Relaxed structures from a DFT study of a Si dangling bond (backed by two Ge and one O) near the interface of HfO2/SiO2 on Si0.75Ge0.25(001) strained to Si

They can include metastable forms and reference structures, such as a clean host or a free molecule. Learned potentials proposed many of the starting structures, and made any amorphous part.

A reaction's end (Ge22H4Hf33O130Si100), relaxed in r2SCAN:
289
Lattice="10.8885 0 0 0 10.8885 0 1.0626 -0.3853 38.1647" pbc="T T T"
O 2.836 2.777 0.078
O 8.298 8.134 0.132
Si 4.042 3.879 0.223
Si 9.459 9.271 0.203
Si 1.562 1.798 0.331
Si 1.971 7.059 0.302
H 3.765 10.602 0.299
Si 7.183 6.988 0.425
Si 7.498 1.807 0.485
Si 9.131 3.583 0.483
Si 0.214 8.118 1.496
Ge 2.773 0.137 1.603
Si 8.505 0.054 1.635
Si 5.675 2.789 1.603
Si 3.068 5.52 1.64
Ge 5.52 8.215 1.555
Ge 8.296 5.393 1.736
Ge 10.933 2.782 1.782
Si 1.531 9.469 2.949
Ge 6.986 9.602 2.929
Si 4.308 1.407 2.96
Ge 1.556 4.226 3.001
Si 9.792 6.787 2.974
Si 6.92 4.089 3.138
Si 4.354 6.818 3.09
Si 9.765 1.286 3.171
Ge 8.379 8.169 4.334
Si 5.619 0.037 4.368
Si 8.348 2.707 4.43
Ge 2.923 2.755 4.37
Si 0.197 5.513 4.442
Si 2.927 8.182 4.37
Si 0.278 10.837 4.446
Si 5.652 5.479 4.505
Si 1.588 1.364 5.799
Si 6.977 1.363 5.753
Si 4.264 4.117 5.788
Si 9.733 4.094 5.781
Si 7.039 6.833 5.821
Si 1.568 6.854 5.758
Si 9.743 9.518 5.755
Si 4.285 9.551 5.765
Ge 8.364 0.002 7.13
Ge 5.612 2.716 7.142
Si 2.966 0.042 7.165
Si 0.208 2.729 7.157
Ge 2.907 5.486 7.166
Si 8.407 5.474 7.168
Ge 11.066 8.15 7.165
Si 5.655 8.196 7.164
Si 9.735 1.37 8.527
Si 1.544 4.103 8.547
Ge 6.997 4.121 8.539
Si 4.316 6.825 8.549
Ge 1.566 9.569 8.54
Si 4.293 1.371 8.586
Si 9.723 6.799 8.597
Si 7.012 9.535 8.557
Si 5.692 0.027 9.931
Si 11.035 0.003 9.912
Ge 8.356 2.701 9.949
Si 2.947 2.792 9.902
Si 11.094 5.446 9.948
Si 5.631 5.469 9.945
Si 8.36 8.182 9.943
Ge 2.958 8.178 9.957
Si 1.552 1.396 11.136
Si 9.7 4.113 11.287
Si 1.559 6.805 11.327
Si 6.984 6.828 11.291
Si 4.372 9.563 11.289
Si 6.999 1.343 11.397
Si 4.307 4.113 11.359
Si 9.694 9.543 11.354
Ge 2.957 0.106 12.512
Ge 11.054 2.658 12.55
Si 2.973 5.532 12.706
Ge 8.332 5.473 12.698
Si 11.093 8.178 12.684
Si 8.334 -0.025 12.8
Si 5.658 2.73 12.765
Ge 5.679 8.188 12.751
Ge 1.56 4.07 13.891
Si 1.643 9.593 13.878
Si 4.285 1.33 14.082
Si 9.765 1.317 14.07
Si 9.741 6.846 14.084
Si 6.981 4.099 14.166
Si 4.233 6.908 14.19
Ge 7.031 9.521 14.354
Si 2.637 2.499 15.238
Si 10.915 5.208 15.24
Si 0.541 0.172 15.304
Si 8.707 2.964 15.329
Si 3.253 8.766 15.359
Si 5.05 10.414 15.406
Si 5.835 5.754 15.454
Si 8.249 7.83 15.632
O 1.565 1.371 15.748
O 9.813 4.097 15.807
O 7.059 6.746 15.892
H 0.795 5.818 16.346
O 3.063 3.299 16.585
O 8.171 2.188 16.666
O 11.181 10.239 16.709
H 5.289 -0.042 16.814
O 2.466 8.643 16.829
O 5.111 5.404 16.875
O 8.894 8.069 17.13
Si 1.267 9.357 17.684
Si 2.59 3.374 18.13
O 6.47 3.544 18.053
Si 7.855 2.71 18.166
O 1.064 3.968 18.239
O 10.028 5.902 18.167
Si 5.31 4.648 18.281
Si 9.781 7.491 18.369
O 11.213 8.244 18.386
O 9.222 3.459 18.659
O 2.68 1.896 18.753
O 3.823 4.215 18.8
Si 10.499 4.481 18.815
O 1.954 10.26 18.839
O 7.446 1.493 19.125
O 5.946 5.572 19.452
Si 2.058 0.75 19.689
O 8.999 7.732 19.798
O 11.445 1.269 20.053
O 6.658 10.067 20.146
Si 7.524 0.542 20.416
O 10.724 4.726 20.387
O 9.119 0.25 20.607
O 2.919 0.56 21.039
Si 6.382 5.182 20.966
Si 10.382 1.025 21.22
O 7.826 4.524 21.239
Si 9.191 7.985 21.393
Hf 5.992 8.793 21.476
O 5.278 4.15 21.595
O 6.378 6.654 21.672
O 7.064 1.209 21.807
O 3.245 5.748 21.825
O 10.361 8.947 21.752
Hf 9.711 4.456 21.993
O 4.141 8.222 22.044
O 10.024 2.41 22.064
O 9.317 6.573 22.245
O 7.85 8.565 22.22
O 2.847 3.131 22.326
O 1.543 7.688 22.315
Si 3.883 4.356 22.352
O 11.038 0.273 22.501
Si 3.007 7.176 22.532
O 5.385 10.27 22.739
Hf 3.141 1.024 22.949
O 11.286 4.805 23.309
Hf 0.687 9.225 23.289
Hf 7.575 6.628 23.496
O 2.579 9.946 23.453
Hf 6.572 0.842 23.696
O 4.895 1.948 23.746
O 1.585 1.805 23.896
O 3.834 4.59 24.01
O 6.463 4.999 23.981
Hf 10.429 1.531 24.121
O 8.853 4.855 24.113
O 8.402 1.972 24.168
O 3.34 7.198 24.208
O 5.873 7.607 24.203
Hf 1.84 3.819 24.335
Hf 4.432 9.185 24.29
O 11.455 7.819 24.824
Hf 10.423 6.023 24.896
O 10.63 10.593 24.897
O 8.723 7.443 24.95
Hf 5.032 5.913 25.145
O 6.214 10.138 25.054
O 3.71 0.326 25.221
Hf 7.496 3.597 25.174
O 10.993 3.063 25.42
O 1.373 5.47 25.629
O 6.574 1.662 25.707
Hf 4.535 2.188 25.883
O 2.71 3.001 26.061
O 5.58 4.002 26.091
Hf 2.149 7.307 26.172
O 3.709 8.762 26.192
O 6.692 6.262 26.485
O 3.752 6.013 26.669
O 8.596 9.759 26.685
O 9.783 5.985 26.77
Hf 6.812 -0.256 26.919
Hf 8.291 7.575 26.946
O 1.45 0.764 27.012
O 1.274 9.109 27.031
Hf 10.515 10.409 26.952
O 7.989 3.746 27.066
Hf 3.014 10.463 27.067
O 9.918 1.442 27.195
Hf 0.932 2.704 27.318
O 4.684 0.879 27.514
O 6.487 8.806 27.72
Hf 6.503 4.905 28.052
O 1.936 6.891 28.232
O 9.966 7.934 28.182
O 7.259 1.122 28.352
O 10.383 3.903 28.362
Hf 8.87 2.485 28.539
O 2.234 3.779 28.48
O 4.897 3.657 28.615
Hf 3.371 5.46 28.653
O 8.016 6.161 28.708
Hf 9.949 5.844 28.913
O 5.216 6.377 29.008
O 2.766 9.707 29.029
O 10.613 10.322 29.036
Hf 0.827 8.5 29.14
Hf 5.59 1.869 29.365
O 0.917 1.856 29.509
O 7.292 3.459 29.563
Hf 5.756 8.316 29.551
O 5.402 10.473 29.822
O 3.72 1.496 30.057
O 11.062 6.926 30.276
O 9.271 1.87 30.433
Hf 2.348 2.958 30.361
O 2.895 5.103 30.54
O 7.373 8.186 30.528
Hf 10.892 0.479 30.746
Hf 3.599 10.35 30.683
O 9.529 4.658 30.893
O 0.914 9.351 31.048
O 4.398 8.46 31.055
O 5.842 2.495 31.397
Hf 7.92 3.234 31.555
O 1.938 0.846 31.762
O 1.044 3.677 31.812
Si 10.566 4.494 32.113
Si 7.701 8.392 32.097
O 3.492 3.37 32.229
O 7.065 4.919 32.234
Hf 11.156 7.859 32.303
O 9.872 0.081 32.436
O 2.386 7.204 32.426
O 9.164 7.835 32.363
O 7.452 9.942 32.46
Hf 2.504 5.176 32.617
Si 4.822 2.591 32.671
O 7.796 1.694 32.785
O 11.225 5.803 32.781
O 6.492 7.579 32.916
O 3.202 9.826 32.864
O 4.252 1.107 33.043
Si 8.396 0.233 33.077
O 4.714 5.933 33.099
Hf 4.048 7.942 33.128
Si 2.739 0.465 33.151
O 9.738 3.579 33.21
Si 6.364 5.927 33.25
O 5.43 3.312 34.003
O 11.19 8.702 34.098
O 1.913 0.772 34.468
O 2.426 5.174 34.58
O 8.247 0.047 34.699
O 7.167 5.826 34.667
Si 9.958 3.423 34.872
O 3.407 7.586 34.985
O 11.491 2.88 35.202
O 8.774 2.486 35.411
O 9.617 4.897 35.421
O 9.247 7.451 35.402
O 3.473 2.537 35.481
Si 5.101 2.79 35.529
Si 10.746 8.117 35.527
Si 1.939 1.962 35.579
Si 8.47 6.046 35.627
Si 2.428 6.423 35.604
Si 7.788 1.22 35.71
O 6.178 1.557 35.665
O 11.81 6.954 35.892
O 5.435 3.788 36.779
O 10.804 9.196 36.773
O 1.834 1.283 37.048
O 2.851 5.847 37.07
O 7.86 5.968 37.129
O 8.112 0.758 37.215
H 10.714 3.628 37.337
Si 5.342 8.782 37.808
O 3.916 7.973 38.027

A reaction's end (Ge22H4Hf33O130Si100), relaxed in r2SCAN:
289
Lattice="10.8885 0 0 0 10.8885 0 1.0626 -0.3853 38.1647" pbc="T T T"
O 2.843 2.761 0.085
O 8.33 8.126 0.121
Si 4.05 3.853 0.222
Si 9.491 9.268 0.2
Si 1.601 1.733 0.349
Si 1.984 7.043 0.295
Si 7.263 6.941 0.404
H 5.241 9.062 0.364
Si 7.506 1.802 0.483
Si 9.157 3.56 0.482
Ge 2.855 0.006 1.474
Si 0.249 8.139 1.507
Si 8.531 0.057 1.63
Si 5.679 2.772 1.605
Si 3.053 5.491 1.629
Ge 5.694 8.127 1.696
Ge 0.073 2.756 1.766
Ge 8.337 5.365 1.752
Si 4.279 1.355 2.899
Si 1.526 9.545 2.95
Ge 1.554 4.209 3.006
Si 9.817 6.795 2.97
Ge 7.054 9.64 2.995
Si 6.905 4.097 3.131
Si 4.28 6.822 3.096
Si 9.764 1.307 3.178
Ge 2.939 2.726 4.342
Si 5.604 0.057 4.365
Si 8.336 2.723 4.429
Si 0.205 5.512 4.443
Si 2.889 8.226 4.37
Ge 8.418 8.16 4.366
Si 0.261 -0.036 4.46
Si 5.641 5.499 4.493
Si 1.589 1.374 5.798
Si 6.968 1.376 5.753
Si 4.253 4.115 5.768
Si 9.73 4.102 5.78
Si 7.033 6.839 5.822
Si 1.564 6.864 5.759
Si 9.752 9.534 5.78
Si 4.285 9.557 5.764
Ge 8.351 0.012 7.135
Ge 5.608 2.733 7.139
Si 2.965 0.051 7.163
Si 0.208 2.738 7.156
Ge 2.905 5.487 7.157
Si 8.403 5.479 7.17
Si 5.652 8.204 7.165
Ge 11.071 8.157 7.177
Si 9.733 1.377 8.525
Si 1.54 4.113 8.546
Ge 6.996 4.127 8.542
Si 4.314 6.825 8.544
Ge 1.572 9.576 8.546
Si 4.289 1.383 8.582
Si 9.718 6.808 8.598
Si 7.005 9.544 8.562
Si 5.685 0.037 9.932
Si 11.033 0.009 9.911
Si 2.943 2.801 9.901
Si 5.629 5.476 9.946
Si 11.09 5.454 9.948
Si 8.356 8.191 9.945
Ge 8.356 2.706 9.95
Ge 2.961 8.18 9.958
Si 1.548 1.404 11.135
Si 9.698 4.119 11.287
Si 1.556 6.811 11.328
Si 6.981 6.836 11.292
Si 4.37 9.569 11.29
Si 6.997 1.349 11.398
Si 4.304 4.12 11.359
Si 9.691 9.55 11.354
Ge 2.952 0.111 12.511
Ge 11.052 2.665 12.551
Si 2.97 5.537 12.707
Ge 8.328 5.479 12.698
Si 11.09 8.184 12.684
Si 8.331 -0.02 12.801
Si 5.655 2.735 12.764
Ge 5.677 8.196 12.753
Ge 1.558 4.076 13.893
Si 1.64 9.599 13.879
Si 4.281 1.334 14.081
Si 9.762 1.322 14.071
Si 9.738 6.852 14.083
Si 6.978 4.104 14.166
Si 4.231 6.913 14.19
Ge 7.029 9.527 14.356
Si 2.635 2.503 15.238
Si 10.912 5.214 15.24
Si 0.539 0.177 15.305
Si 8.704 2.969 15.329
Si 3.25 8.771 15.359
Si 5.047 10.42 15.406
Si 5.832 5.758 15.454
Si 8.247 7.834 15.633
O 1.563 1.375 15.748
O 9.81 4.103 15.807
O 7.056 6.752 15.892
H 0.791 5.824 16.346
O 3.062 3.301 16.586
O 8.168 2.192 16.666
O 11.178 10.244 16.71
H 5.283 -0.035 16.814
O 2.463 8.646 16.828
O 5.11 5.407 16.876
O 8.892 8.071 17.131
Si 1.265 9.361 17.684
Si 2.589 3.377 18.13
O 6.467 3.545 18.055
Si 7.853 2.712 18.167
O 1.063 3.97 18.238
O 10.027 5.904 18.169
Si 5.309 4.65 18.281
Si 9.78 7.493 18.37
O 11.211 8.247 18.386
O 9.221 3.461 18.659
O 2.679 1.899 18.754
O 3.821 4.218 18.8
Si 10.497 4.483 18.815
O 1.953 10.262 18.839
O 7.446 1.494 19.125
O 5.945 5.574 19.452
Si 2.059 0.752 19.689
O 8.997 7.733 19.799
O 11.445 1.271 20.054
O 6.659 10.066 20.145
Si 7.524 0.542 20.416
O 10.724 4.725 20.387
O 9.119 0.25 20.606
O 2.92 0.561 21.039
Si 6.383 5.182 20.966
Si 10.382 1.025 21.22
O 7.826 4.523 21.237
Si 9.19 7.984 21.394
Hf 5.993 8.793 21.475
O 5.279 4.149 21.594
O 6.38 6.653 21.673
O 7.065 1.208 21.807
O 3.245 5.747 21.824
O 10.361 8.945 21.752
Hf 9.711 4.455 21.994
O 4.142 8.22 22.044
O 10.023 2.409 22.065
O 9.316 6.572 22.244
O 7.851 8.565 22.221
O 2.848 3.13 22.326
O 1.544 7.687 22.313
Si 3.884 4.355 22.352
O 11.037 0.271 22.5
Si 3.007 7.174 22.532
O 5.385 10.268 22.739
Hf 3.142 1.022 22.949
O 11.287 4.803 23.308
Hf 0.688 9.224 23.289
Hf 7.575 6.627 23.498
O 2.579 9.944 23.452
Hf 6.573 0.839 23.697
O 4.896 1.946 23.746
O 1.585 1.802 23.895
O 3.834 4.589 24.01
O 6.464 4.997 23.98
Hf 10.429 1.528 24.122
O 8.854 4.853 24.113
O 8.402 1.97 24.168
O 3.34 7.196 24.207
O 5.873 7.604 24.204
Hf 1.841 3.817 24.335
Hf 4.432 9.183 24.29
O 11.456 7.816 24.823
Hf 10.423 6.02 24.896
O 10.63 10.589 24.897
O 8.724 7.44 24.952
Hf 5.033 5.911 25.146
O 6.215 10.135 25.053
O 3.711 0.323 25.221
Hf 7.496 3.594 25.174
O 10.994 3.061 25.42
O 1.374 5.468 25.628
O 6.575 1.659 25.707
Hf 4.536 2.184 25.884
O 2.711 2.998 26.059
O 5.581 3.998 26.091
Hf 2.15 7.304 26.171
O 3.71 8.759 26.192
O 6.694 6.257 26.485
O 3.753 6.01 26.668
O 8.597 9.755 26.685
O 9.784 5.98 26.771
Hf 6.813 -0.261 26.919
Hf 8.292 7.572 26.947
O 1.451 0.761 27.011
O 1.275 9.105 27.03
Hf 10.516 10.405 26.951
O 7.99 3.742 27.067
Hf 3.015 10.459 27.068
O 9.918 1.438 27.193
Hf 0.933 2.7 27.318
O 4.686 0.874 27.514
O 6.488 8.802 27.721
Hf 6.503 4.9 28.054
O 1.937 6.888 28.23
O 9.967 7.929 28.182
O 7.26 1.117 28.352
O 10.384 3.898 28.362
Hf 8.87 2.479 28.538
O 2.235 3.775 28.478
O 4.898 3.651 28.615
Hf 3.372 5.456 28.652
O 8.017 6.156 28.709
Hf 9.949 5.839 28.912
O 5.217 6.373 29.008
O 2.768 9.701 29.029
O 10.615 10.318 29.035
Hf 0.829 8.496 29.138
Hf 5.591 1.862 29.366
O 0.919 1.851 29.507
O 7.293 3.454 29.564
Hf 5.756 8.313 29.553
O 5.402 10.468 29.824
O 3.721 1.489 30.056
O 11.063 6.921 30.274
O 9.272 1.865 30.432
Hf 2.351 2.954 30.358
O 2.896 5.1 30.538
O 7.373 8.183 30.529
Hf 10.894 0.474 30.745
Hf 3.598 10.344 30.686
O 9.53 4.65 30.896
O 0.916 9.345 31.046
O 4.398 8.454 31.059
O 5.845 2.486 31.397
Hf 7.922 3.227 31.554
O 1.938 0.839 31.765
O 1.049 3.672 31.809
Si 10.569 4.486 32.113
Si 7.702 8.386 32.098
O 3.496 3.366 32.224
O 7.065 4.912 32.233
Hf 11.156 7.852 32.299
O 9.874 0.074 32.433
O 2.386 7.199 32.427
O 9.164 7.825 32.361
O 7.454 9.935 32.466
Hf 2.507 5.169 32.615
Si 4.824 2.584 32.671
O 7.799 1.688 32.786
O 11.226 5.797 32.779
O 6.493 7.573 32.917
O 3.201 9.82 32.866
O 4.251 1.101 33.041
Si 8.4 0.227 33.078
O 4.713 5.928 33.102
Hf 4.045 7.938 33.133
Si 2.739 0.459 33.154
O 9.749 3.565 33.211
Si 6.363 5.92 33.248
O 5.429 3.306 34.003
O 11.187 8.706 34.09
O 1.916 0.761 34.473
O 2.423 5.163 34.577
O 8.258 0.044 34.701
O 7.172 5.818 34.664
Si 9.97 3.412 34.874
O 3.399 7.576 34.989
O 11.497 2.864 35.216
O 8.779 2.486 35.415
O 9.63 4.895 35.41
O 9.245 7.453 35.397
O 3.477 2.525 35.484
Si 5.104 2.781 35.53
Si 10.745 8.12 35.518
Si 1.947 1.942 35.596
Si 8.481 6.039 35.611
Si 2.417 6.41 35.602
Si 7.794 1.217 35.71
O 6.186 1.553 35.66
O 11.799 6.948 35.877
O 5.438 3.778 36.781
O 10.817 9.196 36.766
O 1.853 1.256 37.06
O 2.814 5.832 37.072
O 7.88 5.954 37.121
O 8.115 0.753 37.215
H 10.709 3.641 37.336
Si 4.926 9.232 37.794
O 4.028 7.869 38

A reaction's end (Ge22H4Hf33O130Si100), relaxed in HSE06:
289
Lattice="10.8885 0 0 0 10.8885 0 1.0626 -0.3853 38.1647" pbc="T T T"
O 2.834 2.768 0.105
Si 4.037 3.867 0.237
O 8.299 8.13 0.158
Si 9.458 9.263 0.217
Si 1.563 1.787 0.346
Si 1.968 7.063 0.312
H 3.771 10.608 0.342
Si 7.179 6.988 0.437
Si 7.49 1.799 0.503
Si 9.117 3.571 0.503
Si 0.209 8.11 1.508
Si 8.501 0.046 1.644
Ge 2.772 0.129 1.622
Si 5.67 2.782 1.62
Si 3.064 5.516 1.644
Ge 5.51 8.214 1.564
Ge 8.288 5.388 1.748
Ge 10.926 2.774 1.79
Ge 6.982 9.595 2.935
Si 4.307 1.4 2.974
Ge 1.552 4.223 3.003
Si 9.79 6.778 2.982
Si 1.528 9.457 2.96
Si 4.352 6.807 3.097
Si 9.762 1.276 3.179
Si 6.915 4.081 3.15
Ge 8.376 8.162 4.337
Si 5.616 0.03 4.375
Si 8.346 2.7 4.432
Ge 2.918 2.75 4.373
Si 0.193 5.505 4.447
Si 2.927 8.173 4.374
Si 5.648 5.472 4.513
Si 0.278 10.829 4.45
Si 1.585 1.359 5.802
Si 6.974 1.357 5.753
Si 4.259 4.112 5.79
Si 9.73 4.087 5.782
Si 1.565 6.848 5.758
Si 7.037 6.828 5.824
Si 4.282 9.544 5.767
Si 9.742 9.511 5.754
Ge 8.363 -0.003 7.127
Ge 5.609 2.711 7.14
Si 2.965 0.038 7.162
Si 0.205 2.723 7.156
Ge 2.903 5.481 7.166
Si 8.406 5.469 7.167
Ge 11.063 8.144 7.163
Si 5.654 8.191 7.163
Si 9.734 1.365 8.523
Si 1.54 4.097 8.543
Ge 6.995 4.116 8.535
Si 4.315 6.82 8.545
Ge 1.564 9.565 8.536
Si 4.29 1.365 8.583
Si 9.721 6.793 8.594
Si 7.01 9.53 8.553
Si 5.691 0.023 9.924
Si 11.032 -0.002 9.905
Ge 8.354 2.695 9.944
Si 2.945 2.789 9.894
Si 11.093 5.441 9.942
Si 5.627 5.465 9.937
Si 8.358 8.178 9.934
Ge 2.958 8.175 9.952
Si 1.548 1.392 11.122
Si 4.305 4.11 11.349
Si 9.699 4.11 11.277
Si 1.557 6.801 11.319
Si 6.98 6.825 11.276
Si 9.692 9.538 11.343
Si 4.373 9.559 11.281
Si 6.996 1.337 11.39
Ge 2.956 0.105 12.498
Ge 11.051 2.652 12.537
Si 2.976 5.533 12.694
Ge 8.328 5.472 12.681
Ge 5.681 8.185 12.741
Si 11.09 8.174 12.67
Si 8.332 -0.032 12.788
Si 5.654 2.727 12.751
Ge 1.56 4.07 13.871
Si 1.642 9.588 13.86
Si 4.282 1.328 14.068
Si 9.761 1.31 14.056
Si 6.978 4.098 14.145
Si 9.736 6.846 14.067
Si 4.236 6.906 14.18
Ge 7.032 9.515 14.34
Si 2.634 2.498 15.221
Si 10.905 5.202 15.214
Si 0.543 0.169 15.282
Si 8.698 2.96 15.307
Si 3.255 8.766 15.337
Si 5.84 5.751 15.441
Si 5.05 10.411 15.382
Si 8.25 7.826 15.622
O 1.562 1.37 15.714
O 9.802 4.094 15.769
O 7.061 6.744 15.873
H 0.774 5.805 16.33
O 8.162 2.196 16.648
O 3.048 3.292 16.572
O 11.191 10.243 16.689
H 5.289 -0.051 16.791
O 2.476 8.653 16.81
O 5.128 5.392 16.863
O 8.897 8.063 17.117
Si 1.277 9.365 17.664
Si 2.583 3.378 18.116
O 6.467 3.531 18.056
Si 7.858 2.71 18.15
O 1.065 3.981 18.233
O 10.042 5.913 18.167
Si 5.313 4.639 18.27
Si 9.792 7.5 18.357
O 11.221 8.253 18.361
O 9.22 3.473 18.629
O 2.662 1.905 18.745
O 3.823 4.212 18.776
Si 10.498 4.487 18.805
O 1.959 10.266 18.822
O 7.471 1.491 19.112
O 5.942 5.56 19.446
Si 2.052 0.752 19.676
O 9.022 7.748 19.79
O 11.436 1.251 20.047
O 6.655 10.073 20.133
Si 7.522 0.544 20.407
O 10.707 4.711 20.378
O 9.113 0.248 20.616
O 2.913 0.574 21.024
Si 6.372 5.183 20.963
Si 10.379 1.021 21.219
O 7.811 4.528 21.248
Si 9.191 7.981 21.387
Hf 5.989 8.793 21.456
O 5.264 4.162 21.596
O 6.365 6.655 21.663
O 7.054 1.211 21.792
O 3.236 5.761 21.834
O 10.349 8.94 21.784
Hf 9.701 4.456 21.99
O 4.146 8.227 22.044
O 10.024 2.405 22.06
O 9.307 6.567 22.23
O 7.842 8.551 22.198
O 2.842 3.148 22.333
O 1.55 7.707 22.316
Si 3.875 4.37 22.357
O 11.037 0.274 22.499
Si 3.009 7.19 22.536
O 5.409 10.253 22.738
Hf 3.125 1.035 22.934
O 11.266 4.801 23.312
Hf 0.693 9.235 23.296
O 2.589 9.959 23.446
Hf 7.567 6.63 23.487
Hf 6.57 0.846 23.683
O 4.88 1.931 23.734
O 1.576 1.819 23.883
O 3.83 4.6 24.011
O 6.46 5.006 23.989
Hf 10.428 1.541 24.114
O 8.844 4.861 24.108
O 8.397 1.98 24.164
O 3.341 7.211 24.208
O 5.871 7.604 24.209
Hf 1.834 3.829 24.34
Hf 4.437 9.192 24.29
O 11.453 7.826 24.825
Hf 10.415 6.03 24.892
O 8.717 7.435 24.944
O 10.634 10.611 24.899
O 6.212 10.153 25.056
O 3.704 0.327 25.233
Hf 7.489 3.604 25.179
Hf 5.032 5.915 25.155
O 10.996 3.061 25.423
O 1.366 5.482 25.617
O 6.565 1.675 25.687
Hf 4.527 2.183 25.869
O 2.705 3.004 26.054
O 5.574 4.004 26.095
Hf 2.147 7.313 26.174
O 3.7 8.77 26.189
O 6.689 6.264 26.493
O 3.745 6.022 26.672
O 8.603 9.762 26.684
O 9.779 5.993 26.768
Hf 6.82 -0.25 26.917
Hf 8.294 7.574 26.946
O 1.452 0.768 27.023
O 1.274 9.116 27.037
Hf 10.521 10.423 26.954
O 7.977 3.749 27.073
Hf 3.014 10.465 27.077
O 9.924 1.451 27.208
Hf 0.93 2.706 27.324
O 4.686 0.894 27.511
O 6.499 8.82 27.726
Hf 6.504 4.913 28.061
O 1.933 6.894 28.23
O 9.968 7.927 28.185
O 7.254 1.135 28.344
O 10.379 3.909 28.363
Hf 8.866 2.493 28.544
O 2.235 3.778 28.483
O 4.902 3.676 28.634
Hf 3.371 5.463 28.656
O 8.019 6.167 28.708
Hf 9.951 5.853 28.91
O 5.21 6.393 29.009
O 2.768 9.708 29.039
O 10.616 10.321 29.033
Hf 0.826 8.504 29.141
Hf 5.589 1.876 29.365
O 0.915 1.862 29.523
O 7.292 3.46 29.573
Hf 5.763 8.329 29.556
O 5.398 10.479 29.813
O 3.724 1.502 30.062
O 11.06 6.93 30.276
O 9.261 1.864 30.431
Hf 2.35 2.964 30.366
O 2.886 5.101 30.539
O 7.374 8.204 30.539
Hf 10.887 0.478 30.746
Hf 3.604 10.36 30.688
O 9.539 4.641 30.917
O 0.899 9.35 31.048
O 4.412 8.478 31.066
O 5.85 2.488 31.408
Hf 7.924 3.233 31.563
O 1.941 0.837 31.766
O 1.059 3.678 31.828
Si 10.579 4.486 32.132
Si 7.712 8.4 32.103
O 3.507 3.382 32.223
O 7.072 4.914 32.254
Hf 11.159 7.857 32.308
O 9.877 0.088 32.44
O 2.399 7.208 32.43
O 9.171 7.841 32.361
O 7.464 9.945 32.479
Hf 2.514 5.181 32.621
Si 4.824 2.591 32.675
O 7.812 1.697 32.795
O 11.24 5.803 32.777
O 6.509 7.582 32.921
O 3.21 9.832 32.866
O 4.245 1.113 33.041
Si 8.408 0.238 33.088
O 4.732 5.947 33.11
Hf 4.059 7.948 33.132
Si 2.739 0.465 33.154
O 9.767 3.578 33.239
Si 6.38 5.933 33.261
O 5.421 3.302 34.014
O 11.187 8.693 34.106
O 1.915 0.775 34.47
O 2.441 5.192 34.582
O 8.259 0.051 34.709
O 7.182 5.835 34.676
Si 9.975 3.418 34.897
O 3.424 7.598 34.99
O 11.504 2.875 35.235
O 8.793 2.477 35.428
O 9.618 4.888 35.447
O 9.265 7.439 35.419
O 3.48 2.519 35.498
Si 5.105 2.776 35.54
Si 10.757 8.113 35.539
Si 1.948 1.948 35.596
Si 8.479 6.043 35.643
Si 2.447 6.436 35.607
Si 7.799 1.219 35.721
O 6.191 1.555 35.666
O 11.832 6.963 35.901
O 5.434 3.764 36.796
O 10.807 9.184 36.789
O 1.849 1.26 37.058
O 2.87 5.865 37.072
O 7.862 5.972 37.139
O 8.107 0.763 37.229
H 10.691 3.609 37.353
Si 5.329 8.78 37.82
O 3.898 7.991 38.063
